Relaxed point defects in NaScTiO4 (Pnma)

Each is one defect in a periodic cell, named by the atoms that it adds and removes. Nearby atoms may have rearranged, and its site needn't be the most stable one. Unless it was free, the lattice is the bulk crystal's, which may come from another functional.

O in place of one Ti atom (Na16O65Sc16Ti15, charge -4), loosely relaxed in r2SCAN+rVV10:
112
Lattice="-9.4059 -6.0757 0 9.4059 -6.0757 0 0 -6.0757 10.7902" pbc="T T T"
O -3.599 -8.361 0.244
O 5.808 -8.349 0.24
O -3.582 -5.319 0.258
O 5.773 -5.315 0.293
O -0.689 -11.392 0.716
O -0.696 -8.356 0.74
O -0.702 -5.318 0.709
O -0.697 -2.282 0.741
Sc -5.49 -8.363 1.094
Sc 3.915 -8.35 1.093
Sc -5.486 -5.317 1.103
Sc 3.872 -5.319 1.082
Ti 0.55 -9.864 1.24
Ti -8.853 -6.826 1.239
Ti 0.55 -6.831 1.242
Ti 0.547 -3.784 1.241
Na -2.459 -9.88 1.603
Na 6.949 -6.833 1.601
O 1.765 -11.393 1.659
O 1.752 -8.357 1.662
Na -2.494 -6.868 1.66
O 1.731 -5.319 1.689
Na -2.5 -3.778 1.661
O 1.751 -2.278 1.664
O 4.391 -9.852 2.419
O -5.016 -6.859 2.42
O -5.069 -9.884 2.464
O 4.337 -6.829 2.464
O -0.32 -12.9 2.909
O -0.316 -9.885 2.91
O -0.352 -6.846 2.888
O -0.353 -3.791 2.887
O -2.946 -11.395 3.713
O -2.947 -8.409 3.678
O 6.454 -8.305 3.678
Na 2.246 -9.867 3.76
Na -7.163 -6.835 3.757
Na 2.298 -6.845 3.772
O -2.933 -5.315 3.811
Na 2.294 -3.802 3.769
Ti -4.165 -9.835 4.148
Ti 5.247 -6.848 4.146
Ti 5.139 -9.915 4.215
Ti -4.269 -6.762 4.212
Sc -0.84 -11.39 4.295
Sc -0.866 -8.362 4.283
Sc 8.54 -8.351 4.281
Sc -0.778 -5.317 4.252
O 3.992 -11.387 4.52
O -5.483 -8.366 4.628
O 3.923 -8.346 4.63
O 3.963 -5.319 4.642
O 1.096 -11.394 5.134
O -8.34 -8.365 5.091
O 1.064 -8.348 5.094
O 1.105 -5.32 5.106
O -1.126 -12.911 5.637
O -1.127 -9.875 5.641
O 8.318 -9.878 5.607
O -1.09 -6.833 5.608
O 5.472 -9.664 6.032
O -3.938 -7.043 6.029
O -3.995 -12.887 6.064
O -3.994 -9.9 6.066
Na -2.585 -5.316 6.388
Sc 0.836 -12.928 6.479
Sc -8.569 -9.87 6.47
Sc 0.835 -9.86 6.481
Sc 0.836 -6.844 6.472
Ti -5.269 -11.392 6.607
Ti 4.132 -8.47 6.639
Ti -5.27 -8.238 6.638
Na -2.278 -14.442 7.009
Na -2.317 -11.395 6.978
O -6.488 -9.963 7.031
Na -2.282 -8.339 7.01
O 2.918 -6.749 7.029
O 2.75 -13.274 7.148
O 2.748 -9.513 7.153
O 0.217 -14.457 7.836
O 0.213 -8.33 7.837
O 0.331 -11.394 7.862
O 0.299 -5.318 7.869
O -4.333 -11.395 8.296
O 6.007 -11.392 8.308
O -4.341 -8.373 8.315
O 5.064 -8.335 8.312
O 4.558 -11.395 8.438
Na 2.488 -11.392 8.952
Na 2.464 -14.44 9.14
Na -6.95 -11.397 9.126
Na 2.46 -8.342 9.149
O -1.741 -12.894 9.153
O -1.741 -9.894 9.155
O -1.7 -15.898 9.301
O -1.705 -6.891 9.305
Ti -0.524 -14.432 9.541
Ti -0.539 -11.401 9.526
Ti 8.826 -11.399 9.512
Ti -0.528 -8.367 9.539
Sc 5.476 -12.876 9.644
Sc 5.477 -9.905 9.642
Sc -3.902 -12.918 9.673
Sc -3.904 -9.873 9.673
O 0.751 -15.941 10.069
O 0.725 -12.912 10.068
O 0.724 -9.873 10.067
O 0.749 -6.844 10.072
O -5.805 -12.906 10.513
O 3.546 -12.927 10.55
O -5.806 -9.884 10.51
O 3.547 -9.862 10.548

O in place of one Ti atom (Na16O65Sc16Ti15, charge -1, atomic moments summing to 0.9 μB), loosely relaxed in r2SCAN+rVV10:
112
Lattice="-9.4059 -6.0757 0 9.4059 -6.0757 0 0 -6.0757 10.7902" pbc="T T T"
O 5.803 -5.32 0.215
O -3.592 -8.372 0.256
O 5.825 -8.384 0.28
O -3.604 -5.327 0.257
O -0.715 -11.402 0.739
O -0.724 -8.366 0.735
O -0.708 -5.321 0.726
O -0.706 -2.277 0.732
Sc -5.533 -8.368 1.084
Sc 3.886 -8.355 1.121
Sc -5.523 -5.301 1.087
Sc 3.878 -5.317 1.091
Ti -8.864 -6.825 1.249
Ti 0.525 -9.861 1.256
Ti 0.525 -6.825 1.251
Ti 0.53 -3.79 1.253
Na -2.452 -9.895 1.645
O 1.75 -8.354 1.636
Na -2.46 -6.853 1.643
Na -2.464 -3.817 1.65
O 1.755 -11.393 1.652
Na 6.973 -6.852 1.658
O 1.75 -5.32 1.653
O 1.759 -2.285 1.65
O 4.371 -9.852 2.442
O -5.007 -6.858 2.426
O -5.067 -9.846 2.506
O 4.361 -6.818 2.464
O -0.305 -12.906 2.918
O -0.322 -9.874 2.923
O -0.334 -6.841 2.91
O -0.338 -3.8 2.906
O -2.945 -11.364 3.731
O 6.458 -8.312 3.7
O -2.941 -5.3 3.742
Na 2.275 -9.874 3.792
O -2.942 -8.364 3.76
Na -7.182 -6.836 3.785
Na 2.268 -6.835 3.781
Na 2.289 -3.818 3.779
Ti 5.235 -6.806 4.147
Ti -4.297 -6.685 4.104
Ti -4.116 -9.804 4.185
Ti 5.219 -9.842 4.192
Sc -0.81 -11.395 4.317
Sc -0.839 -8.352 4.31
Sc 8.577 -8.347 4.292
Sc -0.829 -5.323 4.292
O 4.023 -11.378 4.541
O 3.961 -8.339 4.657
O 3.973 -5.324 4.66
O -5.368 -8.225 4.787
O -8.302 -8.37 5.118
O 1.082 -8.346 5.126
O 1.088 -5.325 5.127
O 1.118 -11.398 5.154
O -1.1 -12.912 5.647
O 8.313 -9.868 5.631
O -1.102 -9.876 5.658
O -1.138 -6.83 5.662
O -3.955 -12.879 6.09
O -3.998 -9.894 6.103
O 5.532 -9.697 6.055
O -3.896 -6.624 6.355
Sc 0.834 -12.927 6.502
Sc -8.6 -9.876 6.479
Sc 0.853 -9.87 6.501
Sc 0.826 -6.839 6.488
Ti -5.202 -11.503 6.605
Ti 4.131 -8.498 6.657
Ti -5.429 -8.453 6.753
O 4.749 -11.697 6.915
Na -2.271 -14.372 6.995
Na -2.263 -11.382 7.02
Na 7.246 -11.277 7.027
Na -2.267 -8.389 7.039
O 2.938 -6.796 7.044
O -6.495 -9.978 7.074
O 2.767 -13.282 7.241
O 2.832 -9.624 7.175
O 0.211 -14.459 7.861
O 0.338 -11.398 7.874
O 0.261 -8.342 7.866
O 0.287 -5.319 7.865
O 5.137 -11.496 8.223
O -4.342 -11.402 8.312
O -4.343 -8.364 8.31
O 5.072 -8.364 8.32
Na 2.605 -11.411 8.898
Na -6.948 -11.4 9.116
O -1.754 -9.884 9.146
O -1.779 -15.977 9.155
O -1.763 -12.906 9.154
Na 2.417 -8.36 9.162
O -1.758 -6.847 9.173
Na 2.362 -14.417 9.266
Ti -0.594 -14.449 9.531
Ti -0.497 -11.417 9.54
Ti -0.556 -8.387 9.536
Ti 8.884 -11.422 9.555
Sc -3.909 -12.913 9.673
Sc -3.896 -9.902 9.677
Sc 5.529 -9.821 9.708
Sc 5.553 -12.998 9.759
O 0.691 -15.958 10.066
O 0.697 -12.93 10.062
O 0.709 -9.874 10.065
O 0.714 -6.831 10.064
O -5.816 -12.917 10.526
O 3.619 -12.908 10.515
O -5.813 -9.871 10.521
O 3.608 -9.887 10.501

O in place of one Ti atom (Na16O65Sc16Ti15, charge -3, atomic moments summing to 0.9 μB), loosely relaxed in r2SCAN+rVV10:
112
Lattice="-9.4059 -6.0757 0 9.4059 -6.0757 0 0 -6.0757 10.7902" pbc="T T T"
O 5.791 -5.317 0.239
O -3.587 -8.351 0.261
O 5.812 -8.356 0.255
O -3.583 -5.317 0.253
O -0.702 -11.395 0.711
O -0.709 -8.361 0.726
O -0.714 -5.32 0.704
O -0.708 -2.277 0.726
Sc 3.893 -8.362 1.119
Sc -5.512 -8.349 1.121
Sc -5.487 -5.317 1.117
Sc 3.891 -5.321 1.098
Ti 0.538 -9.869 1.232
Ti -8.866 -6.821 1.231
Ti 0.54 -6.832 1.223
Ti 0.538 -3.783 1.222
O 1.759 -11.394 1.641
Na -2.451 -9.885 1.636
O 1.748 -8.356 1.645
Na 6.953 -6.843 1.628
O 1.741 -5.317 1.644
O 1.751 -2.281 1.64
Na -2.494 -6.849 1.671
Na -2.494 -3.792 1.669
O 4.39 -9.853 2.43
O -5.014 -6.859 2.43
O -5.059 -9.884 2.46
O 4.348 -6.827 2.464
O -0.313 -12.901 2.899
O -0.313 -9.884 2.9
O -0.342 -6.845 2.875
O -0.341 -3.79 2.876
O -2.938 -11.394 3.713
O -2.938 -8.411 3.686
O 6.464 -8.304 3.692
Na 2.263 -9.869 3.77
Na -7.144 -6.825 3.768
Na 2.3 -6.849 3.771
O -2.921 -5.314 3.819
Na 2.301 -3.805 3.767
Ti 5.161 -9.913 4.231
Ti -4.148 -9.832 4.163
Ti -4.25 -6.757 4.23
Ti 5.261 -6.847 4.165
Sc -0.762 -5.318 4.242
Sc -0.826 -11.392 4.3
Sc -0.852 -8.359 4.283
Sc 8.558 -8.349 4.28
O 4.013 -11.387 4.537
O -5.466 -8.36 4.64
O 3.937 -8.347 4.642
O 3.969 -5.318 4.643
O 1.106 -11.392 5.13
O -8.322 -8.36 5.093
O 1.078 -8.35 5.093
O 1.12 -5.319 5.098
O -1.11 -12.913 5.635
O -1.114 -9.874 5.635
O 8.334 -9.878 5.603
O -1.077 -6.829 5.605
O -3.982 -12.882 6.073
O -3.982 -9.9 6.071
O 5.49 -9.678 6.053
O -3.911 -7.029 6.052
Sc 0.85 -12.921 6.479
Sc -8.56 -9.87 6.463
Sc 0.844 -9.864 6.48
Sc 0.843 -6.842 6.463
Na -2.487 -5.307 6.464
Ti -5.271 -11.391 6.596
Ti 4.139 -8.471 6.638
Ti -5.261 -8.235 6.634
Na -2.27 -14.429 7.002
Na -2.31 -11.398 6.968
O -6.48 -9.95 7.033
Na -2.269 -8.362 7.007
O 2.925 -6.753 7.036
O 2.77 -9.529 7.147
O 2.784 -13.235 7.151
O 0.231 -14.455 7.837
O 0.226 -8.331 7.838
O 0.303 -11.394 7.861
O 0.301 -5.318 7.857
O 5.756 -11.414 8.22
O -4.34 -11.392 8.299
O -4.341 -8.364 8.329
O 5.067 -8.35 8.334
O 4.428 -11.414 8.393
Na 2.452 -14.454 9.138
O -1.761 -12.905 9.145
Na -6.951 -11.4 9.133
Na 2.36 -11.391 9.073
O -1.761 -9.886 9.147
Na 2.453 -8.33 9.149
O -1.738 -15.927 9.227
O -1.735 -6.867 9.235
Ti -0.531 -14.442 9.529
Ti -0.575 -11.401 9.52
Ti 8.838 -11.405 9.499
Ti -0.536 -8.36 9.53
Sc 5.48 -12.959 9.708
Sc -3.916 -12.894 9.665
Sc -3.917 -9.885 9.668
Sc 5.506 -9.811 9.723
O 0.711 -12.917 10.049
O 0.713 -9.872 10.049
O 0.725 -15.945 10.05
O 0.728 -6.841 10.05
O -5.809 -12.909 10.524
O 3.569 -12.93 10.548
O -5.813 -9.883 10.523
O 3.588 -9.864 10.527

Na in place of one O atom (Na17O63Sc16Ti16, charge +1), loosely relaxed in r2SCAN+rVV10:
112
Lattice="-9.4059 -6.0757 0 9.4059 -6.0757 0 0 -6.0757 10.7902" pbc="T T T"
O 5.823 -8.37 0.273
O -3.576 -8.35 0.265
O -3.573 -5.321 0.259
O 5.825 -5.322 0.263
O -0.703 -11.394 0.736
O -0.702 -8.358 0.719
O -0.695 -5.317 0.723
O -0.696 -2.284 0.724
Sc -5.471 -5.321 1.049
Sc 3.918 -8.358 1.093
Sc -5.471 -8.347 1.103
Sc 3.91 -5.317 1.096
Ti 0.545 -9.871 1.205
Ti -8.85 -6.834 1.215
Ti 0.555 -6.825 1.241
Ti 0.559 -3.802 1.241
O 1.772 -11.394 1.603
Na -2.423 -9.888 1.633
O 1.771 -8.337 1.582
Na 6.983 -6.861 1.636
Na -2.384 -6.845 1.578
Na -2.383 -3.806 1.611
O 1.781 -2.298 1.586
O 1.771 -5.321 1.662
O -5.05 -9.87 2.495
O 4.353 -6.842 2.493
O 4.204 -9.921 2.589
O -5.153 -6.781 2.581
O -0.243 -12.936 2.92
O -0.247 -9.85 2.919
O -0.305 -6.837 2.916
O -0.289 -3.798 2.921
Na 2.157 -9.228 3.603
Na -7.193 -7.518 3.619
O -2.919 -11.407 3.73
Na 2.812 -11.411 3.68
O -2.921 -8.402 3.704
O 6.499 -8.336 3.678
O -2.972 -5.289 3.725
Na 2.268 -6.68 3.81
Na 2.276 -3.973 3.814
Ti -4.158 -9.788 4.149
Ti 5.242 -6.714 4.146
Ti 5.279 -9.71 4.163
Ti -4.037 -6.77 4.171
Sc -0.76 -11.392 4.269
Sc 8.583 -8.361 4.304
Sc -0.818 -8.35 4.306
Sc -0.814 -5.312 4.302
O -5.422 -8.409 4.707
O 3.993 -8.328 4.684
O 3.996 -5.325 4.672
O 1.19 -11.387 5.12
O -8.319 -8.406 5.179
O 1.087 -8.304 5.179
O 1.077 -5.319 5.172
O -1.073 -12.894 5.631
O -1.074 -9.889 5.633
O -1.145 -6.834 5.644
O 8.269 -9.874 5.657
O -3.982 -12.907 6.115
O -3.977 -9.893 6.125
O 5.361 -9.899 6.069
O -4.002 -6.825 6.093
Sc 0.831 -12.917 6.488
Sc -8.625 -9.881 6.529
Sc 0.829 -9.869 6.496
Sc 0.78 -6.829 6.53
Ti -5.214 -11.393 6.667
Ti 4.181 -11.412 6.685
Ti -5.255 -8.378 6.655
Ti 4.135 -8.346 6.667
Na -2.267 -14.401 7.013
O 2.95 -12.922 7.044
Na -2.237 -11.389 6.986
Na 7.131 -11.392 7.014
O 2.944 -9.873 7.048
Na -2.262 -8.371 7.025
O -6.453 -9.89 7.061
O 2.948 -6.838 7.058
O 0.329 -14.417 7.881
O 0.331 -11.395 7.863
O 0.323 -8.367 7.882
O 0.298 -5.319 7.892
O -4.356 -11.399 8.315
O 5.12 -11.4 8.306
O -4.348 -8.355 8.3
O 5.055 -8.366 8.292
O -1.749 -15.944 9.146
O -1.748 -12.912 9.135
O -1.746 -9.877 9.138
Na 2.438 -14.425 9.187
Na -6.976 -11.39 9.175
Na 2.44 -11.39 9.184
Na 2.436 -8.363 9.204
O -1.749 -6.848 9.153
Ti -0.543 -14.429 9.538
Ti -0.526 -11.398 9.53
Ti 8.841 -11.401 9.546
Ti -0.54 -8.369 9.545
Sc -3.868 -12.92 9.68
Sc 5.532 -12.918 9.697
Sc -3.868 -9.871 9.684
Sc 5.531 -9.881 9.696
O 0.714 -15.955 10.05
O 0.716 -12.906 10.061
O 0.72 -9.883 10.06
O 0.714 -6.834 10.054
O -5.779 -12.918 10.526
O 3.619 -12.917 10.536
O -5.781 -9.872 10.525
O 3.624 -9.869 10.54

Na in place of one O atom (Na17O63Sc16Ti16, charge +3), loosely relaxed in r2SCAN+rVV10:
112
Lattice="-9.4059 -6.0757 0 9.4059 -6.0757 0 0 -6.0757 10.7902" pbc="T T T"
O -3.58 -5.316 0.234
O 5.826 -8.376 0.275
O -3.582 -8.33 0.274
O 5.845 -5.316 0.275
O -0.685 -11.391 0.743
O -0.688 -8.362 0.739
O -0.685 -5.316 0.726
O -0.687 -2.271 0.739
Sc -5.477 -5.316 1.013
Sc -5.497 -8.36 1.081
Sc 3.909 -8.349 1.08
Sc 3.923 -5.316 1.097
Ti 0.567 -9.87 1.211
Ti -8.838 -6.827 1.212
Ti 0.569 -6.821 1.248
Ti 0.569 -3.801 1.248
Na -2.335 -6.826 1.509
Na -2.334 -3.81 1.512
O 1.8 -11.392 1.59
Na -2.391 -9.868 1.64
O 1.792 -8.332 1.586
Na 7.017 -6.842 1.642
O 1.793 -2.3 1.589
O 1.789 -5.317 1.659
O -5.027 -9.864 2.484
O 4.378 -6.844 2.484
O 4.231 -9.944 2.636
O -5.176 -6.761 2.636
O -0.204 -12.929 2.935
O -0.205 -9.854 2.933
O -0.292 -6.831 2.926
O -0.29 -3.801 2.925
Na 2.771 -11.39 3.647
Na 2.193 -9.167 3.608
Na -7.212 -7.537 3.61
O -2.915 -11.391 3.744
O -2.889 -8.402 3.662
O 6.518 -8.303 3.664
O -3.046 -5.315 3.714
Na 2.245 -6.651 3.816
Na 2.245 -3.982 3.817
Ti -4.169 -9.935 4.136
Ti 5.405 -9.713 4.062
Ti -4.002 -6.992 4.062
Ti 5.236 -6.771 4.135
Sc -0.714 -11.39 4.272
Sc -0.772 -8.357 4.306
Sc 8.635 -8.352 4.306
Sc -0.833 -5.315 4.296
O -5.362 -8.422 4.67
O 4.044 -8.284 4.67
O 4 -5.316 4.651
O 1.257 -11.393 5.162
O -8.299 -8.412 5.2
O 1.105 -8.297 5.201
O 1.043 -5.317 5.181
O -1.052 -12.887 5.628
O -1.054 -9.897 5.631
O 8.221 -9.861 5.644
O -1.186 -6.847 5.642
O 5.158 -10.085 5.902
O -4.247 -6.622 5.902
O -3.983 -12.889 6.123
O -3.982 -9.896 6.123
Sc 0.827 -12.92 6.522
Sc -8.66 -9.884 6.541
Sc 0.826 -9.865 6.522
Sc 0.746 -6.825 6.542
Ti -5.189 -11.395 6.676
Ti -5.294 -8.398 6.65
Ti 4.111 -8.316 6.65
Ti 4.093 -11.393 6.892
Na -2.213 -11.399 6.974
Na 7.083 -11.395 6.969
O -6.452 -9.864 7.047
O 2.954 -6.846 7.047
Na -2.205 -14.352 7.058
Na -2.208 -8.431 7.06
O 2.927 -12.931 7.152
O 2.926 -9.854 7.152
O 0.302 -14.42 7.883
O 0.309 -11.393 7.876
O 0.303 -8.365 7.884
O 0.301 -5.317 7.903
O 5.104 -8.405 8.231
O -4.303 -8.304 8.233
O -4.377 -11.392 8.321
O 5.074 -11.392 8.357
O -1.756 -15.948 9.162
Na 2.419 -14.407 9.189
O -1.76 -12.912 9.152
Na -6.996 -11.394 9.17
O -1.76 -9.872 9.152
Na 2.419 -8.376 9.189
O -1.756 -6.836 9.162
Na 2.359 -11.391 9.297
Ti -0.566 -11.395 9.533
Ti 8.827 -11.395 9.549
Ti -0.529 -14.43 9.561
Ti -0.529 -8.361 9.561
Sc -3.873 -12.921 9.662
Sc 5.566 -12.928 9.743
Sc -3.872 -9.862 9.663
Sc 5.566 -9.855 9.743
O 0.714 -15.945 10.055
O 0.707 -12.912 10.07
O 0.708 -9.872 10.07
O 0.713 -6.839 10.056
O -5.782 -12.919 10.52
O 3.632 -12.92 10.542
O -5.782 -9.866 10.519
O 3.632 -9.864 10.542

Na in place of one Sc atom (Na17O64Sc15Ti16, charge -2), loosely relaxed in r2SCAN+rVV10:
112
Lattice="-9.4059 -6.0757 0 9.4059 -6.0757 0 0 -6.0757 10.7902" pbc="T T T"
O -3.419 -5.318 0.122
O -3.588 -8.368 0.257
O 5.817 -8.345 0.257
O 5.815 -5.319 0.261
O -0.751 -11.395 0.714
O -0.726 -8.339 0.711
O -0.696 -5.318 0.715
O -0.728 -2.299 0.71
Sc 3.873 -8.417 1.054
Sc -5.532 -8.291 1.052
Sc 3.9 -5.318 1.098
Ti 0.542 -6.837 1.243
Na -5.54 -5.315 1.155
Ti 0.541 -3.783 1.245
Ti 0.536 -9.889 1.26
Ti -8.873 -6.807 1.259
Na -2.453 -9.871 1.626
Na 6.951 -6.852 1.628
Na -2.468 -6.819 1.595
Na -2.47 -3.829 1.594
O 1.639 -11.392 1.718
O 1.735 -8.362 1.662
O 1.753 -5.318 1.654
O 1.734 -2.274 1.66
O -5.03 -9.874 2.481
O 4.423 -9.773 2.53
O -4.982 -6.935 2.529
O 4.378 -6.835 2.481
O -0.377 -12.922 2.912
O -0.377 -9.865 2.912
O -0.334 -6.834 2.913
O -0.333 -3.799 2.913
O -2.923 -5.316 3.733
O -2.942 -11.392 3.756
Na 2.303 -9.887 3.762
O -2.923 -8.381 3.773
O 6.482 -8.329 3.773
Na -7.106 -6.827 3.76
Na 2.276 -6.843 3.769
Na 2.275 -3.791 3.772
Ti -4.169 -9.868 4.134
Ti 5.255 -9.868 4.107
Ti -4.153 -6.837 4.107
Ti 5.233 -6.837 4.137
Sc -0.817 -11.393 4.297
Sc -0.814 -8.356 4.299
Sc 8.59 -8.354 4.3
Sc -0.811 -5.315 4.296
O 4.008 -11.395 4.664
O -5.409 -8.371 4.691
O 3.996 -8.337 4.692
O 3.984 -5.318 4.668
O 1.109 -11.395 5.132
O -8.298 -8.352 5.136
O 1.109 -8.36 5.135
O 1.111 -5.318 5.135
O -1.098 -12.911 5.662
O -1.097 -9.876 5.661
O 8.305 -9.876 5.659
O -1.099 -6.833 5.658
O -3.993 -12.903 6.12
O -3.992 -9.883 6.118
O 5.409 -9.881 6.128
O -3.995 -6.831 6.129
Sc 0.816 -12.911 6.498
Sc -8.583 -9.875 6.498
Sc 0.817 -9.879 6.496
Sc 0.824 -6.836 6.497
Ti 4.183 -11.396 6.643
Ti -5.26 -11.396 6.65
Ti -5.223 -8.353 6.65
Ti 4.183 -8.364 6.651
Na -2.272 -14.429 7.018
O 2.943 -12.911 7.045
Na -2.29 -11.396 7.001
Na 7.135 -11.396 7.016
O -6.465 -9.866 7.035
O 2.943 -9.877 7.046
Na -2.269 -8.362 7.017
O 2.941 -6.846 7.035
O 0.354 -14.439 7.881
O 0.33 -11.394 7.885
O 0.355 -8.348 7.878
O 0.336 -5.318 7.879
O -4.385 -11.394 8.282
O 5.039 -11.394 8.31
O 5.074 -8.374 8.286
O -4.332 -8.338 8.285
O -1.752 -15.951 9.127
Na 2.429 -14.399 9.136
O -1.732 -12.936 9.083
O -1.731 -9.851 9.083
Na 2.428 -8.38 9.137
O -1.752 -6.832 9.126
Na 2.424 -11.39 9.174
Na -6.937 -11.391 9.307
Ti -0.551 -14.425 9.543
Ti -0.595 -11.396 9.536
Ti 8.856 -11.394 9.54
Ti -0.55 -8.363 9.54
Sc -3.942 -12.891 9.713
Sc 5.504 -12.916 9.699
Sc -3.941 -9.897 9.711
Sc 5.503 -9.871 9.7
O 0.698 -15.958 10.085
O 0.707 -12.912 10.069
O 0.705 -9.874 10.068
O 0.697 -6.828 10.083
O -5.813 -13.02 10.424
O -5.813 -9.763 10.424
O 3.595 -12.896 10.528
O 3.593 -9.89 10.528

Na in place of one Sc atom (Na17O64Sc15Ti16, charge -1, atomic moments summing to 0.8 μB), loosely relaxed in r2SCAN+rVV10:
112
Lattice="-9.4059 -6.0757 0 9.4059 -6.0757 0 0 -6.0757 10.7902" pbc="T T T"
O -3.579 -8.355 0.24
O 5.825 -8.357 0.24
O -3.479 -5.319 0.179
O 5.802 -5.318 0.262
O -0.75 -11.395 0.708
O -0.727 -8.339 0.714
O -0.746 -5.318 0.708
O -0.728 -2.298 0.714
Sc 3.897 -8.41 1.069
Sc -5.507 -8.3 1.07
Sc 3.886 -5.317 1.101
Ti 0.538 -6.844 1.248
Na -5.616 -5.316 1.215
Ti 0.539 -3.777 1.248
Ti 0.528 -9.891 1.265
Ti -8.881 -6.807 1.264
Na -2.454 -9.877 1.624
O 1.741 -8.364 1.647
Na -2.462 -6.855 1.627
Na 6.95 -6.847 1.624
O 1.737 -5.318 1.639
Na -2.461 -3.79 1.625
O 1.743 -2.271 1.644
O 1.624 -11.392 1.731
O -5.03 -9.87 2.474
O 4.433 -9.775 2.529
O -4.97 -6.934 2.528
O 4.377 -6.839 2.474
O -0.383 -12.925 2.911
O -0.384 -9.861 2.911
O -0.328 -6.835 2.915
O -0.327 -3.799 2.915
O -2.918 -5.316 3.731
O -2.946 -11.392 3.754
Na 2.299 -9.886 3.765
O -2.924 -8.38 3.776
O 6.481 -8.329 3.775
Na -7.109 -6.832 3.765
Na 2.276 -6.84 3.772
Na 2.275 -3.792 3.775
Ti -4.163 -9.868 4.139
Ti 5.262 -9.874 4.114
Ti -4.146 -6.83 4.115
Ti 5.24 -6.835 4.139
Sc -0.814 -11.393 4.296
Sc -0.809 -8.356 4.304
Sc 8.596 -8.354 4.304
Sc -0.799 -5.316 4.3
O 4.007 -11.395 4.661
O -5.412 -8.37 4.687
O 3.993 -8.339 4.686
O 3.985 -5.317 4.673
O 1.109 -11.395 5.129
O -8.294 -8.356 5.138
O 1.113 -8.356 5.136
O 1.117 -5.318 5.144
O -1.1 -12.909 5.659
O -1.099 -9.877 5.659
O 8.304 -9.878 5.658
O -1.102 -6.832 5.657
O -3.995 -12.906 6.115
O -3.994 -9.88 6.114
O 5.407 -9.878 6.126
O -3.998 -6.834 6.127
Sc 0.815 -12.913 6.488
Sc -8.589 -9.873 6.499
Sc 0.816 -9.875 6.487
Sc 0.817 -6.839 6.497
Ti -5.264 -11.397 6.642
Ti 4.18 -11.397 6.637
Ti 4.167 -8.37 6.628
Ti -5.238 -8.348 6.629
Na -2.268 -14.434 7.008
O 2.943 -12.911 7.046
Na -2.285 -11.397 6.991
Na 7.134 -11.396 7.012
O -6.461 -9.868 7.046
O 2.943 -9.876 7.047
Na -2.268 -8.357 7.007
O 2.945 -6.844 7.045
O 0.339 -14.43 7.882
O 0.343 -11.393 7.877
O 0.339 -8.357 7.881
O 0.335 -5.318 7.879
O -4.363 -11.394 8.283
O 5.036 -11.393 8.309
O 5.068 -8.389 8.278
O -4.338 -8.323 8.279
O -1.751 -15.951 9.13
Na 2.431 -14.405 9.145
O -1.753 -12.908 9.124
O -1.754 -9.877 9.125
Na 2.429 -8.373 9.146
O -1.752 -6.835 9.13
Na 2.436 -11.388 9.175
Na -6.948 -11.391 9.29
Ti -0.547 -14.432 9.546
Ti -0.55 -11.394 9.53
Ti 8.856 -11.395 9.534
Ti -0.547 -8.357 9.544
Sc -3.93 -12.953 9.627
Sc -3.934 -9.835 9.629
Sc 5.507 -12.906 9.698
Sc 5.508 -9.88 9.697
O 0.704 -15.951 10.082
O 0.706 -12.91 10.069
O 0.706 -9.875 10.068
O 0.704 -6.836 10.082
O -5.76 -12.963 10.432
O -5.763 -9.82 10.431
O 3.598 -12.911 10.531
O 3.599 -9.873 10.531
